Relaxed crystal structures

BaCu4S3 (Cmcm), relaxed in r2SCAN:
{"group": "Cmcm", "cell": {"a": 4.016, "b": 12.261, "c": 11.271}, "sites": [["Ba", "4c", 0, 0.192, 0.25], ["Cu", "8f", 0, 0.8495, 0.0558], ["Cu", "8f", 0, 0.4681, 0.1363], ["S", "4c", 0, 0.9162, 0.25], ["S", "8f", 0, 0.6376, 0.0475]]}

CaCu2S2 (P42/m), relaxed in r2SCAN:
{"group": "P4_2/m", "cell": {"a": 7.163, "c": 3.833}, "sites": [["Ca", "2d", 0, 0.5, 0.5], ["Cu", "4j", 0.0988, 0.1553, 0], ["S", "4j", 0.8044, 0.2812, 0]]}

BaCu2S2 (P42/m), relaxed in r2SCAN:
{"group": "P4_2/m", "cell": {"a": 7.917, "c": 3.97}, "sites": [["Ba", "2d", 0, 0.5, 0.5], ["Cu", "4j", 0.0925, 0.1406, 0], ["S", "4j", 0.823, 0.248, 0]]}

BaCu2S2 (C2/m), relaxed in r2SCAN:
{"group": "C2/m", "cell": {"a": 15.987, "b": 3.999, "c": 8.772, "beta": 133.33}, "sites": [["Ba", "4i", 0.3242, 0, 0.3403], ["Cu", "4i", 0.576, 0, 0.9218], ["Cu", "4i", 0.0657, 0, 0.2092], ["S", "4i", 0.0797, 0, 0.7923], ["S", "4i", 0.6499, 0, 0.2572]]}

BaCu2S2 (C2/m), relaxed in r2SCAN:
{"group": "C2/m", "cell": {"a": 15.301, "b": 3.957, "c": 15.443, "beta": 115.01}, "sites": [["Ba", "4i", 0.1422, 0, 0.3448], ["Ba", "4i", 0.3004, 0, 0.158], ["Cu", "4i", 0.0429, 0, 0.0965], ["Cu", "4i", 0.105, 0, 0.5522], ["Cu", "4i", 0.4086, 0, 0.9883], ["Cu", "4i", 0.4815, 0, 0.403], ["S", "4i", 0.0728, 0, 0.6831], ["S", "4i", 0.1201, 0, 0.9524], ["S", "4i", 0.357, 0, 0.4981], ["S", "4i", 0.369, 0, 0.8245]]}

RaCu2S2 (C2/m), relaxed in r2SCAN:
{"group": "C2/m", "cell": {"a": 16.423, "b": 4.021, "c": 8.965, "beta": 134.01}, "sites": [["Ra", "4i", 0.3259, 0, 0.3426], ["Cu", "4i", 0.5731, 0, 0.9216], ["Cu", "4i", 0.0652, 0, 0.2055], ["S", "4i", 0.0756, 0, 0.7923], ["S", "4i", 0.6474, 0, 0.2534]]}
